Relaxed structures: amorphous SiO2/HfO2 with an oxide layer of 75% Ge and 25% Ga

Each slab has the added oxide between SiO2 below and HfO2 above. Learned potentials melted, quenched and relaxed it. DFT then relaxed only its middle, for up to 12 steps.

A slab (Ga2Ge6Hf24O111Si24), relaxed in r2SCAN:
167
Lattice="10.5 0 0 0 10.5 0 0 0 29" pbc="T T F"
O 9.397 2.346 5.321
O 8.346 4.826 5.328
O 0.727 4.237 5.355
Si 9.644 3.925 5.723
O 1.41 1.772 5.791
O 10.32 10.194 5.812
O 6.551 6.678 5.935
O 3.377 3.662 5.999
Si 10.37 1.303 6.107
Si 1.814 3.294 6.201
O 2.364 9.515 6.316
Si 7.235 5.285 6.445
O 4.699 8.564 6.54
O 6.019 4.172 6.59
Si 0.819 9.331 6.767
O 4.219 6.012 6.86
Si 5.361 7.169 6.927
Si 4.443 4.417 6.982
O 0.429 7.787 7.095
O 9.6 4.135 7.31
Si 3.451 9.07 7.444
O 9.992 1.498 7.689
O 1.483 3.366 7.799
O 7.773 5.666 7.954
O 2.749 7.837 8.282
O 0.869 9.965 8.267
Si 0.24 4.218 8.429
Si 1.226 7.245 8.444
O 4.053 10.207 8.447
O 4.112 3.984 8.507
O 0.948 5.666 8.54
O 5.928 7.349 8.455
Si 10.428 0.563 8.942
Si 7.257 6.594 9.172
O 6.399 10.298 9.438
O 8.994 0.193 9.646
O 8.397 7.674 9.59
O 0.565 7.764 9.821
Si 4.829 10.403 9.826
O 10.41 3.645 9.879
Si 3.756 4.236 10.043
O 0.873 1.27 10.054
Si 7.57 0.457 10.353
O 2.508 3.324 10.483
O 7.199 5.573 10.493
O 3.466 5.779 10.521
O 4.591 1.29 10.637
Si 9.678 7.549 10.627
O 7.079 1.977 10.686
Si 1.027 2.752 10.696
O 5.107 3.808 10.798
O 4.292 9.31 10.89
Si 5.616 2.381 11.287
O 9.586 6.071 11.323
Si 8.273 5.21 11.715
O 9.689 8.625 11.762
O 7.375 10.137 11.771
O 8.708 3.697 12.105
Si 3.379 6.129 12.106
O 9.285 1.127 12.233
O 0.674 2.827 12.268
O 6.288 7.702 12.268
Si 3.716 9.209 12.388
O 3.218 7.68 12.502
Si 9.649 2.571 12.808
O 2.19 5.27 12.77
Ga 9.267 9.948 12.823
O 2.474 10.187 12.76
O 5.561 2.468 12.903
O 4.701 5.546 12.873
Ge 6.561 9.237 13.008
O 7.614 5.606 13.17
Ge 6.095 6.387 13.405
O 4.922 9.643 13.466
O 7.919 9.286 14.134
O 10.487 9.618 14.206
Si 5.007 3.011 14.341
O 3.452 3.503 14.329
Si 2.378 4.714 14.29
Ge 1.657 10.179 14.304
O 9.52 2.468 14.432
O 0.893 4.247 14.799
O 1.567 1.268 14.999
O 5.907 4.154 15.05
O 6.029 6.959 15.077
O 5.189 1.667 15.237
O 2.717 5.99 15.233
O 0.012 7.104 15.15
O 2.401 9.01 15.341
Ge 10.407 5.425 15.641
Ge 0.024 1.781 15.7
O 8.822 4.811 15.795
Hf 9.283 9.036 15.927
O 9.665 0.362 16.288
Hf 7.03 5.265 16.26
Hf 1.944 7.414 16.333
Hf 5.69 8.407 16.713
O 7.456 9.592 16.849
Ge 5.142 1.388 16.933
O 7.347 7.085 17.143
O 4.79 10.181 17.065
O 0.261 2.595 17.206
O 0.679 5.648 17.241
O 3.877 7.485 17.235
O 0.191 8.311 17.346
O 3.844 2.201 17.704
O 6.71 1.679 17.788
O 7.112 4.756 18.16
O 3.517 5.064 18.544
O 5.963 8.511 18.727
Hf 7.202 10.236 18.802
O 0.201 10.477 18.88
Hf 0.183 1.939 19.113
Hf 0.23 5.063 19.105
Hf 3.659 6.894 19.183
Hf 7.302 6.939 19.173
O 2.522 8.824 19.169
Hf 7.284 3.019 19.287
Hf 3.557 3.259 19.339
O 9.324 3.583 19.297
Hf 0.205 8.674 19.319
O 8.567 8.763 19.297
Ga 3.528 10.349 19.36
O 1.472 3.58 19.496
O 8.539 1.141 19.649
O 5.301 0.369 19.734
O 2.252 1.168 19.739
O 5.463 3.397 19.808
O 9.131 6.238 19.754
O 5.487 6.308 19.844
O 1.658 6.445 19.769
O 0.159 2.313 21.389
O 3.665 2.31 21.387
O 7.165 2.311 21.388
O 0.157 7.565 21.401
O 3.664 7.561 21.399
O 7.166 7.563 21.4
O 0.167 5.038 21.595
O 3.667 5.036 21.591
O 7.168 5.037 21.592
O 0.166 10.285 21.587
O 3.666 10.283 21.584
O 7.167 10.283 21.587
Hf 1.916 0.899 21.87
Hf 5.418 0.898 21.87
Hf 8.916 0.901 21.873
Hf 5.419 6.15 21.884
Hf 1.917 6.151 21.884
Hf 8.916 6.154 21.887
Hf 0.167 3.562 22.976
Hf 3.667 3.561 22.973
Hf 7.168 3.56 22.975
Hf 0.165 8.818 22.983
Hf 3.666 8.816 22.979
Hf 7.167 8.816 22.982
O 1.916 2.268 23.341
O 5.416 2.267 23.342
O 8.915 2.268 23.348
O 1.92 4.708 23.407
O 5.417 4.707 23.406
O 8.918 4.709 23.408
O 1.914 7.522 23.354
O 5.415 7.521 23.356
O 8.914 7.522 23.362
O 1.918 9.963 23.401
O 5.415 9.963 23.402
O 8.917 9.965 23.404

A slab (Ga2Ge6Hf24O111Si24), relaxed in r2SCAN:
167
Lattice="10.5 0 0 0 10.5 0 0 0 29" pbc="T T F"
O 6.332 1.3 5.241
O 9.19 0.723 5.262
O 3.861 0.31 5.405
O 1.359 10.039 5.488
O 3.289 8.157 5.668
O 3.444 5.372 5.821
Si 7.74 1.018 6.016
Si 10.483 0.13 6.133
Si 4.929 1.329 6.095
Si 2.856 9.693 6.051
O 4.402 2.863 6.175
Si 3.821 6.833 6.447
O 5.456 6.79 6.464
O 7.414 4.981 6.734
O 1.947 3.514 6.82
Si 3.469 4.04 6.77
O 8.003 7.577 6.83
O 7.447 10.14 6.797
O 0.426 1.409 7.003
O 7.867 2.301 7.002
O 9.841 3.925 6.968
O 9.927 9.384 7.006
Si 6.879 6.454 7.159
Si 0.567 2.962 7.394
Si 8.284 3.799 7.43
Si 8.409 9.022 7.435
O 5.157 0.792 7.629
O 3.045 9.826 7.681
O 3.082 6.84 7.926
O 3.98 4.497 8.275
O 5.314 8.679 8.449
Si 4.472 10.071 8.454
O 6.716 6.516 8.778
O 0.556 2.949 9.013
O 8.104 3.951 9.022
O 8.279 9.181 9.027
Si 3.111 6.715 9.597
Si 5.915 7.684 9.627
Si 3.991 4.011 9.79
O 2.933 2.839 9.975
O 4.065 10.402 10.016
O 5.519 3.566 10.079
O 1.709 7.353 10.135
Si 1.387 2.469 10.3
Si 7.136 3.626 10.285
O 4.481 7.322 10.268
O 3.215 5.287 10.416
Si 8.456 8.786 10.576
O 1.697 0.936 10.761
O 7.684 2.179 10.83
O 6.941 8.179 10.811
O 9.695 7.783 10.931
Si 3.227 0.536 11.292
O 7.36 4.825 11.337
O 8.756 10.204 11.299
O 0.497 3.204 11.424
Si 0.696 7.32 11.413
Si 8.143 1.067 11.905
O 4.145 1.697 11.919
O 0.731 5.874 12.182
O 1.282 8.199 12.612
O 2.873 10.129 12.616
O 6.826 0.563 12.713
O 9.268 1.741 12.923
Ge 10.059 3.333 12.858
Si 7.25 4.666 12.956
O 6.341 3.401 13.287
Ga 5 2.198 13.381
O 8.828 4.425 13.372
Si 1.675 9.474 13.503
O 6.732 6.073 13.562
O 0.204 10.149 13.681
O 0.964 3.961 13.836
Si 1.119 5.689 13.771
Ge 6.814 10.365 14.34
O 2.52 6.188 14.394
O 6.238 8.722 14.386
O 3.813 2.907 14.655
O 10.439 6.306 14.668
O 5.578 1.022 14.858
Ge 10.026 0.62 14.993
Ge 6.632 7.1 14.96
O 2.291 9.075 15.012
Ga 2.041 2.923 15.092
O 8.346 10.472 15.074
O 1.473 1.191 15.17
O 9.687 2.318 15.525
O 5.21 6.754 15.976
O 7.993 6.857 15.981
Hf 3.011 7.246 16.068
O 6.019 4.152 16.242
O 1.704 4.171 16.346
Hf 5.027 2.408 16.356
Hf 9.836 6.293 16.496
O 10.401 10.289 16.536
Hf 2.107 10.397 16.725
O 3.299 1.477 17.119
Si 9.684 2.781 17.084
O 1.313 7.086 17.051
O 9.428 4.403 17.192
Ge 5.312 5.349 17.305
O 3.567 8.977 17.322
O 3.617 5.901 17.584
O 9.607 7.887 17.724
O 5.921 1.405 17.775
O 8.293 2.35 17.838
O 0.568 2.321 17.881
O 4.355 3.632 18.057
Hf 2.331 4.226 18.175
Ge 9.651 9.67 18.151
O 7.829 9.599 18.339
O 6.578 5.786 18.456
O 0.997 9.777 18.505
Hf 8.081 4.187 19.07
O 1.271 5.477 19.166
Hf 7.781 7.53 19.236
Hf 7.424 1.022 19.282
Hf 4.428 1.884 19.308
O 8.986 5.931 19.267
Hf 0.809 7.345 19.279
Hf 4.215 9.181 19.288
O 9.545 0.561 19.372
O 2.988 0.364 19.468
Hf 1.006 1.21 19.541
O 5.61 0.228 19.81
O 2.476 2.843 19.766
O 6.34 2.949 19.824
O 5.925 8.172 19.791
O 2.573 8.156 19.866
O 9.47 3.196 19.958
O 9.581 8.407 19.959
O 0.778 1.759 21.496
O 4.274 1.76 21.498
O 7.777 1.759 21.497
O 0.778 7.01 21.501
O 4.275 7.009 21.502
O 7.773 7.011 21.501
O 0.775 4.281 21.689
O 4.276 4.282 21.694
O 7.776 4.282 21.692
O 0.775 9.531 21.692
O 4.278 9.534 21.691
O 7.774 9.531 21.695
Hf 2.525 3.163 21.982
Hf 6.025 3.164 21.982
Hf 9.525 3.163 21.982
Hf 2.526 8.414 21.985
Hf 6.024 8.412 21.988
Hf 9.525 8.413 21.986
Hf 0.776 0.498 23.078
Hf 4.277 0.498 23.079
Hf 7.776 0.497 23.08
Hf 0.776 5.747 23.08
Hf 4.275 5.747 23.083
Hf 7.776 5.747 23.081
O 6.026 1.782 23.449
O 2.524 1.787 23.454
O 9.525 1.783 23.45
O 2.523 4.596 23.508
O 6.027 4.592 23.511
O 9.526 4.594 23.509
O 2.525 7.038 23.457
O 6.022 7.033 23.457
O 9.526 7.034 23.455
O 2.527 9.848 23.507
O 6.025 9.841 23.516
O 9.526 9.844 23.512

A slab (Ga2Ge6Hf24O111Si24), relaxed in r2SCAN:
167
Lattice="10.5 0 0 0 10.5 0 0 0 29" pbc="T T F"
O 3.067 4.83 5.286
O 5.625 4.54 5.406
O 4.667 7.1 5.354
O 2.52 8.545 5.481
O 5.421 1.825 5.666
O 1.335 2.779 5.695
O 0.708 10.421 5.738
Si 4.436 5.567 5.8
O 0.04 7.7 5.816
O 4.965 9.688 5.798
O 9.241 5.176 5.926
Si 4.02 8.399 6.09
O 3.071 0.876 6.187
O 7.597 3.036 6.165
Si 1.106 8.886 6.198
Si 1.522 1.25 6.301
Si 5.995 3.208 6.271
Si 2.011 4.146 6.328
Si 4.64 0.647 6.432
Si 10.241 6.297 6.593
O 1.077 5.396 6.782
Si 8.636 4.002 6.896
O 4.352 5.691 7.42
O 9.753 3.099 7.637
O 2.792 3.655 7.681
O 3.855 8.33 7.72
O 1.115 1.322 7.846
O 5.402 3.393 7.795
O 1.316 8.785 7.825
O 5.012 0.699 8.016
O 9.558 6.74 8.013
O 7.817 4.798 8.052
Si 4.153 4.334 8.28
Si 10.461 2.067 8.654
Si 2.661 8.774 8.742
Si 8.626 5.834 8.981
O 9.385 0.919 9.141
Si 5.012 10.247 9.332
O 5.807 8.81 9.355
O 8.37 9.101 9.458
O 3.387 9.991 9.535
O 4.248 4.57 9.847
O 7.514 6.703 9.773
O 2.164 7.725 9.834
O 9.658 4.979 9.862
Si 7.144 8.255 10.085
Si 9.365 10.156 10.143
O 0.293 2.603 10.254
O 0.363 9.547 10.275
O 5.73 0.561 10.539
O 1.882 5.236 10.479
Si 0.332 5.421 10.868
Si 1.038 8.233 10.884
Si 3.425 5.314 11.018
O 0.041 6.988 11.114
O 4.083 6.788 11.254
O 7.084 8.468 11.708
O 8.919 10.267 11.719
O 4.111 1.834 11.918
Si 0.263 2.853 11.916
Si 5.057 0.549 12.024
O 4.389 9.576 12.122
O 0.066 4.484 12.163
O 1.856 8.542 12.223
Ge 3.559 8.101 12.286
O 3.54 4.533 12.411
O 1.663 2.343 12.497
Si 8.261 9.098 12.671
Ge 3.245 2.912 12.944
O 9.716 2.237 13.051
O 9.228 7.887 13.127
O 5.964 0.748 13.334
O 3.531 7.39 13.851
O 7.811 9.724 14.098
Hf 9.707 6.494 14.408
O 3.643 2.856 14.609
O 1.19 6.321 14.591
Si 6.383 10.334 14.618
O 5.315 9.103 14.745
Ge 10.213 2.307 14.765
O 8.394 5.072 14.791
Si 2.233 7.529 14.816
O 0.976 3.463 15.049
O 1.433 8.91 14.967
O 0.081 0.808 15.589
O 6.47 0.607 16.001
O 8.999 2.714 16.015
O 9.504 7.591 15.976
Ge 7.797 4.071 16.093
Hf 2.602 3.328 16.21
O 3.16 7.41 16.206
Ge 4.857 8.2 16.163
O 6.249 3.375 16.334
Hf 0.013 9.404 16.289
O 5.946 6.937 16.535
O 3.636 1.818 17.282
O 3.327 4.754 17.381
O 4.526 9.392 17.399
O 8.931 10.137 17.455
Hf 5.899 1.68 17.598
O 8.228 4.971 17.601
O 0.796 8.094 17.648
O 1.112 2.638 17.681
O 0.771 5.522 17.774
Hf 9.691 1.503 17.981
Hf 2.416 6.798 18.078
O 7.877 7.735 18.114
O 1.043 0.2 18.169
O 7.778 2.166 18.218
Hf 9.62 6.831 18.156
Ga 6.239 6.936 18.402
Ge 2.402 1.53 18.565
O 4.357 6.785 18.688
O 5.693 3.184 19.062
Hf 4.308 4.608 19.243
O 6.088 0.318 19.26
Hf 7.786 3.929 19.325
Hf 0.867 4.192 19.307
Hf 7.978 9.459 19.265
O 9.708 3.064 19.401
Hf 4.428 9.201 19.38
O 2.504 8.353 19.46
Ga 0.878 9.294 19.498
O 2.658 3.06 19.562
O 9.768 8.341 19.601
O 6.302 5.51 19.66
O 6.187 8.342 19.738
O 3.036 0.408 19.752
O 9.441 0.469 19.781
O 2.45 5.595 19.799
O 9.587 5.577 19.767
O 0.886 4.495 21.4
O 4.383 4.493 21.402
O 7.883 4.494 21.4
O 0.884 9.745 21.399
O 4.383 9.743 21.4
O 7.884 9.744 21.397
O 0.886 1.772 21.593
O 4.385 1.771 21.594
O 7.884 1.771 21.593
O 0.885 7.021 21.594
O 4.385 7.02 21.597
O 7.886 7.02 21.593
Hf 2.634 0.658 21.884
Hf 6.134 0.658 21.883
Hf 9.635 0.659 21.882
Hf 2.634 5.907 21.886
Hf 6.134 5.907 21.885
Hf 9.635 5.908 21.884
Hf 0.885 3.243 22.983
Hf 4.385 3.243 22.984
Hf 7.885 3.243 22.983
Hf 0.885 8.495 22.983
Hf 4.386 8.493 22.984
Hf 7.885 8.493 22.981
O 2.636 2.096 23.408
O 6.135 2.097 23.408
O 9.634 2.096 23.407
O 2.632 4.538 23.36
O 6.134 4.539 23.359
O 9.634 4.537 23.357
O 2.635 7.347 23.409
O 6.136 7.348 23.407
O 9.635 7.346 23.408
O 2.632 9.788 23.357
O 6.135 9.789 23.356
O 9.633 9.787 23.354

A slab (Ga2Ge6Hf24O111Si24), relaxed in r2SCAN:
167
Lattice="10.5 0 0 0 10.5 0 0 0 29" pbc="T T F"
O 4.816 9.271 5.179
O 5.303 1.534 5.306
O 2.946 6.941 5.402
O 7.318 10.379 5.39
O 1.127 8.597 5.493
O 5.71 4.229 5.606
Si 5.718 0.02 5.753
O 1.994 0.681 5.823
O 5.503 6.865 5.887
Si 4.252 7.87 5.895
O 0.053 6.23 5.97
O 7.854 5.862 6.105
Si 1.434 7.113 6.088
O 9.991 10.393 6.096
Si 5.011 2.874 6.188
O 3.381 3.003 6.153
O 0.699 2.908 6.263
Si 1.025 9.971 6.322
Si 8.499 0.38 6.402
O 8.59 2.023 6.38
Si 6.28 5.552 6.394
Si 2.096 2.129 6.579
Si 9.253 5.872 6.937
Si 9.8 2.844 7.11
O 5.594 0.103 7.376
O 3.852 8.416 7.362
O 9.397 4.352 7.476
O 5.571 2.79 7.732
O 1.685 7.072 7.708
O 8.112 10.235 7.846
O 1.512 9.627 7.852
O 6.005 5.307 7.995
O 2.183 1.842 8.183
O 9.069 6.907 8.201
Si 2.499 8.381 8.243
O 10.091 1.973 8.446
Si 6.66 10.375 8.558
Si 5.738 3.947 8.871
Si 0.99 1.918 9.291
O 7.087 1.206 9.491
O 4.255 4.062 9.558
Si 9.575 7.2 9.694
O 2.833 7.963 9.764
O 5.678 9.662 9.771
O 0.928 3.356 10.019
O 9.273 8.764 9.973
O 4.352 1.444 10.062
O 6.73 4.113 10.164
O 0.572 6.941 10.223
O 1.215 0.765 10.379
O 8.678 6.25 10.64
Si 4.75 0.054 10.825
Ge 4.054 2.942 10.848
Si 2.083 6.948 10.832
O 2.261 5.328 10.96
Ga 7.85 1.218 11.085
Si 1.511 3.972 11.384
O 3.322 10.026 11.394
O 5.094 5.963 11.453
Si 9.533 9.203 11.53
Si 6.229 4.825 11.574
Si 1.727 10.404 11.684
O 9.118 0.217 11.756
O 0.671 9.136 11.76
O 2.703 2.957 11.875
O 5.703 0.641 12.057
O 5.341 3.388 12.129
Si 8.554 6.536 12.238
O 2.766 7.362 12.26
O 8.54 8.181 12.36
O 7.574 2.337 12.483
O 7.368 5.425 12.533
O 0.431 3.905 12.555
Si 6.077 2.009 12.941
Ge 4.34 6.816 12.863
O 1.589 0.647 13.084
O 9.843 6.27 13.132
O 5.238 8.226 13.332
Ge 0.115 4.941 13.93
O 4.396 5.551 14.066
O 5.539 1.921 14.402
O 1.632 5.512 14.594
Hf 0.955 0.847 14.948
O 9.671 1.644 15.053
Ga 5.613 8.652 15.059
O 9.63 4.335 15.171
O 7.002 5.84 15.195
Ge 5.335 5.57 15.596
O 7.294 8.892 15.676
O 2.519 1.686 15.794
O 0.655 9.659 15.789
O 4.512 9.954 15.918
Hf 4.421 1.487 16.047
O 4.896 7.253 16.175
Ge 1.438 5.892 16.303
O 4.945 4.091 16.435
O 10.339 6.738 16.401
Ge 8.824 2.037 16.536
Hf 8.451 5.324 16.502
O 7.725 3.404 16.723
O 7.594 0.804 16.768
O 2.315 7.319 16.899
Si 7.511 9.711 17.047
O 1.786 4.517 17.255
Hf 0.623 8.467 17.349
Hf 4.078 8.499 17.648
O 10.104 2.05 17.71
O 8.958 9.271 17.761
O 4.944 1.751 17.91
O 6.883 5.606 17.914
O 6.176 9.578 18.024
O 9.598 4.793 18.102
O 2.326 9.498 18.149
Hf 6.04 3.616 18.271
Hf 0.737 3.485 18.561
O 2.034 2.107 19.145
O 4.68 7.499 19.129
O 10.455 7.51 19.093
O 6.902 2.286 19.439
Hf 6.011 0.6 19.611
O 5.011 4.631 19.606
Hf 2.265 0.334 19.768
Hf 9.386 5.804 19.808
Hf 6.147 6.287 19.77
Hf 9.199 8.988 19.808
O 7.96 7.403 19.916
O 4.171 10.301 20.13
O 0.487 4.574 20.236
O 0.512 9.944 20.209
O 7.686 4.851 20.295
O 7.605 10.077 20.256
O 2.393 0.782 21.887
O 5.889 0.778 21.889
O 9.394 0.777 21.893
O 2.395 6.032 21.895
O 5.891 6.028 21.898
O 9.39 6.028 21.898
O 2.388 3.505 22.09
O 5.889 3.504 22.089
O 9.394 3.501 22.088
O 2.389 8.756 22.093
O 5.892 8.751 22.088
O 9.39 8.752 22.084
Hf 0.641 4.616 22.382
Hf 4.14 4.618 22.383
Hf 7.643 4.618 22.38
Hf 0.64 9.868 22.374
Hf 4.142 9.866 22.375
Hf 7.64 9.867 22.374
Hf 2.39 2.029 23.475
Hf 5.889 2.031 23.473
Hf 9.391 2.031 23.476
Hf 2.39 7.282 23.479
Hf 5.892 7.28 23.48
Hf 9.391 7.284 23.477
O 0.648 0.736 23.848
O 4.142 0.736 23.847
O 7.634 0.739 23.845
O 0.639 3.176 23.908
O 4.137 3.176 23.903
O 7.642 3.178 23.9
O 0.647 5.988 23.851
O 4.141 5.985 23.857
O 7.643 5.988 23.853
O 0.636 8.429 23.902
O 4.142 8.425 23.901
O 7.642 8.429 23.901

A slab (Ga2Ge6Hf24O111Si24), relaxed in r2SCAN:
167
Lattice="10.5 0 0 0 10.5 0 0 0 29" pbc="T T F"
O 3.835 1.949 5.341
O 5.42 7.312 5.339
O 4.566 9.791 5.423
O 7.179 9.641 5.501
O 4.214 4.76 5.588
O 2.009 0.063 5.774
O 0.617 8.298 5.831
O 9.753 10.49 5.832
O 2.869 7.014 5.878
Si 5.799 8.831 5.906
Si 3.579 0.453 5.984
O 0.619 5.64 5.967
Si 4.319 6.324 6.083
O 7.817 1.751 6.19
Si 3.627 3.347 6.187
Si 8.202 0.136 6.313
Si 0.658 9.84 6.329
O 2.006 3.444 6.364
Si 1.352 7.005 6.427
O 9.778 3.491 6.475
Si 0.667 4.243 6.797
Si 8.435 2.931 7.175
O 5.976 8.555 7.499
O 3.978 0.544 7.562
O 4.425 3.103 7.582
O 7.401 4.099 7.698
O 4.625 6.351 7.686
O 0.725 9.852 7.938
O 8.092 10.269 7.907
O 1.272 7.04 8.06
Si 4.677 1.736 8.421
O 0.771 4.534 8.395
O 8.822 2.155 8.541
Si 5.634 7.336 8.512
O 6.238 1.427 8.745
Si 7.788 0.97 8.956
O 6.863 6.361 8.961
Si 7.254 4.789 9.222
Si 1.298 5.866 9.164
Si 1.214 9.939 9.443
O 2.713 9.345 9.558
O 3.767 1.833 9.727
O 1.051 1.015 9.757
O 2.781 5.749 9.822
O 5.07 8.164 9.796
O 8.652 4.699 10.043
O 6.217 4.021 10.258
O 0.355 6.29 10.398
O 8.006 0.49 10.453
O 0.334 9.142 10.547
Si 3.875 8.927 10.601
O 0.247 3.317 10.82
Si 0.776 1.826 11.12
Si 3.724 1.419 11.275
Si 9.381 4.043 11.344
Si 3.22 6.118 11.352
O 4.195 10.335 11.41
O 3.379 7.727 11.585
Si 5.441 3.924 11.7
O 4.501 5.242 11.693
O 10.033 1.184 11.925
O 2.236 1.765 11.87
O 4.754 2.472 11.934
Si 8.551 0.493 11.976
Si 0.542 6.181 12.009
Si 0.068 9.052 12.141
O 8.401 3.299 12.364
O 2.033 5.68 12.36
O 9.032 9.489 12.441
O 9.981 5.088 12.477
O 0.196 7.56 12.7
O 1.238 9.88 12.947
O 7.375 0.931 12.951
O 6.145 4.098 13.159
O 7.871 6.101 13.543
O 6.3 8.749 13.616
Ga 8.381 4.326 13.948
Ga 6.426 0.001 14.142
Ge 6.78 7.223 14.234
O 0.015 1.432 14.569
Ge 0.917 10.435 14.562
Ge 5.624 4.624 14.749
O 4.928 0.804 14.817
O 5.331 6.341 14.781
O 10.283 9.128 15.042
O 9.545 3.891 15.323
O 4.376 3.644 15.447
O 7.095 4.101 15.55
O 7.638 0.054 15.638
Ge 0.318 2.785 15.625
O 2.185 0.152 15.677
O 1.774 3.701 15.741
O 7.745 7.7 15.725
Ge 8.721 9.179 15.694
Ge 4.649 2.003 15.987
O 0.618 2.039 17.326
O 3.399 2.003 17.278
O 5.914 1.952 17.297
O 3.431 5.734 17.494
O 8.678 5.707 17.538
O 3.447 9.048 17.549
O 8.79 9.201 17.47
O 8.454 2.17 17.591
Hf 2.203 4.109 17.644
O 6.181 5.721 17.583
O 0.943 5.764 17.599
O 0.951 9.037 17.623
Hf 2.207 0.211 17.71
Hf 7.549 4.04 17.66
O 6.261 9.134 17.694
Hf 7.447 0.414 17.853
Hf 7.447 7.351 17.908
Hf 2.269 7.392 17.986
Hf 9.989 2.164 19.05
Hf 4.825 5.608 19.046
Hf 4.779 2.122 19.099
O 3.702 3.831 19.13
Hf 10.071 5.661 19.06
Hf 4.817 9.126 19.075
Hf 10.127 9.167 19.113
O 3.685 0.401 19.229
O 8.918 0.365 19.294
O 8.964 3.935 19.252
O 8.946 7.458 19.304
O 0.972 0.432 19.444
O 0.993 3.839 19.39
O 6.25 3.811 19.375
O 3.701 7.363 19.413
O 6.226 0.503 19.507
O 6.212 7.359 19.549
O 0.987 7.403 19.579
O 10.349 2.137 21.183
O 5.095 2.153 21.182
O 5.098 5.643 21.182
O 10.353 5.64 21.184
O 5.096 9.14 21.175
O 10.346 9.146 21.178
O 2.373 2.147 21.381
O 7.623 2.146 21.377
O 2.376 5.644 21.378
O 7.628 5.641 21.371
O 2.373 9.145 21.37
O 7.62 9.142 21.381
Hf 1.258 0.394 21.664
Hf 6.511 0.394 21.663
Hf 1.26 3.895 21.669
Hf 6.507 3.895 21.667
Hf 1.26 7.395 21.661
Hf 6.509 7.389 21.663
Hf 3.844 2.146 22.768
Hf 9.094 2.142 22.765
Hf 3.845 5.645 22.767
Hf 9.093 5.64 22.765
Hf 3.844 9.144 22.758
Hf 9.096 9.141 22.763
O 5.136 0.396 23.13
O 10.387 0.39 23.137
O 5.138 3.897 23.142
O 10.387 3.89 23.139
O 5.138 7.395 23.134
O 10.388 7.397 23.131
O 2.697 0.393 23.189
O 7.947 0.395 23.191
O 2.696 3.898 23.198
O 7.946 3.895 23.193
O 2.697 7.398 23.188
O 7.947 7.387 23.191
